Relaxed structures: Ia-3 Dy2O3(110) on I4/mmm CsAuCl3(112)

2 cells of Dy2O3(110) on 2 of CsAuCl3(112), with [001] along [1-10]; the film is strained by +0.0% and −2.0% in the plane and +1.1% along its normal. The learned potential PET-MAD placed the film on the substrate, for up to three pairs of terminations. DFT then relaxed up to 6 Å on each side of the interface, with the rest of the substrate held and the rest of the film rigid, and the same atoms of each slab alone.

The strained slab of Ia-3 Dy2O3(110) alone (80 Dy and 120 O atoms), relaxed in r2SCAN+rVV10:
200
Lattice="0 10.3613 0 -14.9512 0 0 0 0 30.72" pbc="T T F"
O -14.687 2.844 6.682
O -11.167 3.02 6.747
O -7.211 8.025 6.682
O -3.692 8.2 6.747
Dy -9.525 1.581 6.862
O -3.436 2.269 6.92
Dy -2.05 6.761 6.862
O -10.911 7.45 6.92
O -7.483 0.738 6.976
O -0.007 5.919 6.977
Dy -12.956 1.586 7.05
Dy -5.461 1.617 7.101
Dy -12.936 6.797 7.101
Dy -5.48 6.767 7.05
O -14.6 0.096 7.247
Dy -1.398 1.571 7.243
O -7.125 5.276 7.247
Dy -8.874 6.752 7.243
O -11.071 0.258 7.323
O -3.596 5.438 7.323
Dy -14.601 4.198 8.418
Dy -7.125 9.379 8.417
O -5.177 0.242 8.695
O -9.135 2.545 8.708
O -5.668 3.011 8.674
Dy -3.553 3.785 8.749
O -12.652 5.423 8.696
O -1.66 7.726 8.708
O -13.144 8.191 8.674
Dy -11.029 8.965 8.749
Dy -11.065 3.834 8.802
Dy -3.59 9.015 8.802
O -1.466 2.999 8.944
O -8.941 8.179 8.944
O -2.01 0.203 8.951
O -13.021 2.583 8.97
O -9.486 5.383 8.952
O -5.545 7.763 8.97
Dy -7.565 4.17 9.066
Dy -0.089 9.35 9.066
O -10.983 0.186 10.386
O -3.507 5.366 10.386
O -7.481 0.05 10.464
Dy -5.701 1.535 10.498
O -0.006 5.231 10.464
Dy -13.177 6.715 10.498
O -14.639 0.535 10.638
O -7.163 5.716 10.638
Dy -9.196 1.534 10.728
Dy -1.707 1.552 10.722
Dy -9.182 6.733 10.722
Dy -1.72 6.715 10.728
O -3.727 2.55 10.781
O -11.203 7.73 10.781
Dy -12.684 1.552 10.948
O -10.909 3.037 10.932
Dy -5.208 6.733 10.948
O -3.433 8.217 10.932
O -7.384 2.876 11.033
O -14.86 8.056 11.033
Dy -3.345 4.132 12.35
Dy -10.82 9.313 12.35
O -1.941 0.071 12.44
O -5.366 0.544 12.448
O -9.416 5.252 12.44
O -12.842 5.725 12.448
O -1.398 2.881 12.514
O -8.874 8.062 12.514
Dy -14.794 4.471 12.597
Dy -7.317 4.462 12.595
Dy -14.793 9.642 12.595
Dy -7.319 9.652 12.597
O -9.272 0.544 12.743
O -13.239 2.879 12.68
O -1.797 5.725 12.743
O -5.764 8.059 12.68
O -12.699 0.068 12.752
Dy -11.293 4.129 12.842
O -5.224 5.248 12.752
Dy -3.817 9.31 12.842
Dy -1.944 1.546 14.241
O -7.245 2.88 14.166
Dy -9.42 6.727 14.241
O -14.72 8.06 14.166
O -3.735 3.029 14.255
O -11.211 8.209 14.255
O -10.91 2.55 14.404
O -3.435 7.73 14.404
Dy -12.925 1.539 14.484
Dy -5.45 1.541 14.483
Dy -12.926 6.722 14.483
Dy -5.449 6.72 14.484
O -14.943 0.531 14.567
O -7.467 5.712 14.567
O -7.165 0.052 14.712
Dy -8.955 1.535 14.727
O -14.641 5.233 14.712
Dy -1.48 6.716 14.727
O -3.659 0.201 14.801
O -11.135 5.382 14.801
Dy -7.084 4.131 16.125
Dy -14.56 9.312 16.125
O -1.627 2.538 16.226
O -13.152 3.013 16.216
O -9.103 7.719 16.226
O -5.676 8.193 16.216
O -12.611 0.199 16.289
O -5.135 5.38 16.289
Dy -11.059 3.802 16.372
Dy -3.582 3.789 16.372
Dy -11.058 8.97 16.372
Dy -3.583 8.982 16.372
O -9.502 0.2 16.456
O -5.534 2.534 16.52
O -8.961 3.013 16.527
O -2.027 5.381 16.456
O -13.01 7.715 16.52
O -1.485 8.193 16.527
Dy -0.079 4.132 16.619
Dy -7.554 9.313 16.619
O -3.505 0.2 17.943
O -10.98 5.381 17.943
O -14.949 0.052 18.032
Dy -13.156 1.532 18.016
O -7.473 5.233 18.032
Dy -5.681 6.712 18.016
O -7.173 0.534 18.179
O -14.649 5.715 18.179
Dy -9.188 1.544 18.261
Dy -1.711 1.54 18.26
O -11.205 2.55 18.344
Dy -9.186 6.721 18.26
Dy -1.713 6.724 18.261
O -3.729 7.73 18.344
Dy -5.217 1.548 18.503
O -3.425 3.028 18.488
Dy -12.692 6.729 18.503
O -10.9 8.209 18.488
O -14.87 2.881 18.576
O -7.394 8.062 18.576
Dy -10.82 4.149 19.909
Dy -3.344 9.33 19.909
O -9.415 0.053 19.982
O -12.829 0.533 19.999
O -1.939 5.234 19.982
O -5.353 5.713 19.999
O -8.867 2.884 20.061
Dy -14.776 4.455 20.149
Dy -7.323 4.474 20.136
O -1.392 8.065 20.061
Dy -7.3 9.636 20.149
Dy -14.799 9.655 20.136
O -5.763 2.887 20.232
O -13.238 8.067 20.232
O -5.223 0.083 20.302
O -1.798 0.581 20.327
O -12.698 5.264 20.302
O -9.273 5.762 20.327
Dy -3.828 4.117 20.365
Dy -11.304 9.298 20.365
Dy -9.396 1.521 21.79
O -14.68 2.866 21.751
O -11.202 2.992 21.773
Dy -1.921 6.702 21.79
O -7.205 8.047 21.751
O -3.727 8.172 21.773
O -3.451 2.558 21.997
O -10.926 7.738 21.997
O -7.467 0.504 22.103
Dy -12.919 1.508 22.081
Dy -5.487 1.533 22.131
O -14.943 5.685 22.103
Dy -12.963 6.714 22.131
Dy -5.443 6.689 22.081
O -14.652 0.007 22.267
O -7.176 5.188 22.267
O -11.113 0.178 22.378
Dy -1.492 1.531 22.396
O -3.638 5.359 22.378
Dy -8.968 6.712 22.396
Dy -14.469 4.042 23.621
Dy -6.993 9.223 23.621
O -5.121 0.071 23.657
O -9.096 2.518 23.734
O -12.597 5.252 23.657
O -1.62 7.699 23.734
O -5.645 3.124 23.834
Dy -11.073 3.756 23.819
Dy -3.57 3.778 23.783
O -13.121 8.305 23.834
Dy -3.597 8.937 23.819
Dy -11.046 8.959 23.783
O -1.95 0.104 23.976
O -12.929 2.487 24.048
O -1.518 3.243 24.022
Dy -7.651 4.012 24.014
O -9.426 5.285 23.976
O -5.453 7.667 24.048
O -8.994 8.423 24.022
Dy -0.176 9.193 24.014
